Relaxed surfaces of Pr3GaGe3 (Imm2)

Miller indices refer to the conventional cell with roughly a = 4.1 Å, b = 4.5 Å, c = 18.8 Å. A slab's termination, or an adsorbate's site, needn't be the most stable one. Unless it was free, the lattice is the bulk crystal's, which may come from another functional.

A (001) slab (2 Ga, 6 Ge and 6 Pr atoms), relaxed in r2SCAN with the first 6 atoms held:
14
Lattice="4.0976 0 0 0 4.4923 0 0 0 31.7249" pbc="T T F"
Ga 0 2.246 12.441
Ge 2.049 2.246 13.927
Pr 0 0 14.61
Pr 2.049 2.246 17.114
Ge 0 0 17.709
Ge 2.049 0 19.313
Pr 0 0 7.846
Ge 2.049 2.246 8.366
Ge 0 2.246 9.979
Pr 2.049 0 11.144
Pr 0 2.246 20.527
Ga 2.049 0 21.773
Ge 0 0 23.255
Pr 2.049 2.246 23.873

A (112) slab (4 Ga, 12 Ge and 12 Pr atoms), relaxed in r2SCAN with the first 14 atoms held:
28
Lattice="6.0804 0 0 -0.2789 9.8131 0 0 0 25.3661" pbc="T T F"
Ge 3.598 3.978 10.66
Pr 0.558 4.629 10.871
Ge 1.938 9.569 10.882
Pr 5.257 0.88 11.246
Ga 2.217 2.098 11.641
Pr 3.598 7.011 11.643
Ge 0.558 7.576 11.827
Ge 0.837 3.044 13.539
Pr 3.877 3.695 13.75
Ge 5.257 8.635 13.761
Pr 2.217 9.759 14.126
Ga 5.536 1.164 14.521
Pr 0.837 6.077 14.523
Ge 3.877 6.642 14.706
Ge 0.427 4.801 7.802
Ge 5.161 0.61 8.004
Pr 3.362 5.525 8.002
Pr 1.958 1.826 8.52
Ga 4.988 2.985 8.695
Pr 0.297 7.89 8.763
Ge 3.301 8.668 8.85
Ge 4.101 2.002 16.471
Pr 1.052 2.873 16.62
Ge 2.523 7.764 16.776
Pr 5.499 8.817 16.85
Ga 2.431 0.355 17.424
Pr 4.065 5.197 17.371
Ge 0.946 5.952 17.597

A (110) slab (4 Ga, 12 Ge and 12 Pr atoms), relaxed in r2SCAN with the first 14 atoms held:
28
Lattice="6.0804 0 0 -3.0402 9.3345 0 0 0 26.1558" pbc="T T F"
Pr 3.319 -0.001 10.807
Ge 0.279 0.594 10.807
Ge 0.279 6.146 10.807
Pr 3.319 6.83 10.807
Ge 4.979 2.198 12.321
Pr 1.938 3.379 12.321
Ga -1.102 4.661 12.321
Pr 0.558 -0.001 13.835
Ge 3.598 0.594 13.835
Ge 3.598 6.146 13.835
Pr 0.558 6.83 13.835
Ge 2.217 2.198 15.348
Pr -0.823 3.379 15.348
Ga 2.217 4.661 15.348
Ge 3.179 0.74 7.833
Ge 3.173 6.155 7.821
Pr 0.018 6.892 7.818
Pr -3.002 9.309 7.806
Ge 1.584 2.192 9.167
Ga 1.674 4.692 9.22
Pr 4.64 3.395 9.332
Pr 3.856 -0.001 16.857
Pr 3.829 6.852 16.864
Ge 0.835 0.745 17.03
Ge 0.787 6.022 16.981
Pr 2.343 3.376 18.177
Ga -0.871 4.653 18.326
Ge 5.326 2.197 18.354

A (114) slab (5 Ga, 15 Ge and 15 Pr atoms), relaxed in r2SCAN with the first 11 atoms held:
35
Lattice="6.0804 0 0 2.4825 11.1262 0 0 0 27.0597" pbc="T T F"
Pr 6.08 5.73 11.571
Ga 1.66 3.086 11.66
Pr 3.04 7.831 12.933
Ge 7.461 10.499 12.86
Ge 6.08 8.33 13.257
Pr 1.938 0.364 13.503
Ge 6.359 3.509 13.738
Pr 3.319 4.082 14.11
Ga 4.979 1.439 14.2
Ge 4.7 8.851 15.4
Pr 6.359 6.183 15.473
Ge 4.611 2.633 7.77
Pr 0.034 0.094 7.912
Ge 3.019 0.769 8.233
Pr 1.434 3.602 8.605
Ge 5.995 6.655 8.629
Pr 2.863 7.249 8.948
Ga 4.521 4.675 9.101
Pr 5.846 9.444 10.274
Ge 1.665 0.942 10.417
Ge 2.78 9.837 10.53
Pr 4.722 1.994 11.007
Ge 3.067 5.16 11.176
Ge 3.284 6.67 15.764
Pr 7.729 9.839 16.007
Ge 3.608 1.933 16.395
Ga 4.672 10.949 16.701
Pr 6.611 2.48 16.793
Pr 3.511 4.641 18.014
Ge 1.924 7.209 18.041
Ge 6.465 5.239 18.399
Pr 4.916 8.239 18.404
Ge 3.242 11.11 18.779
Pr 3.781 0.717 19.161
Ga 7.688 9.299 19.311
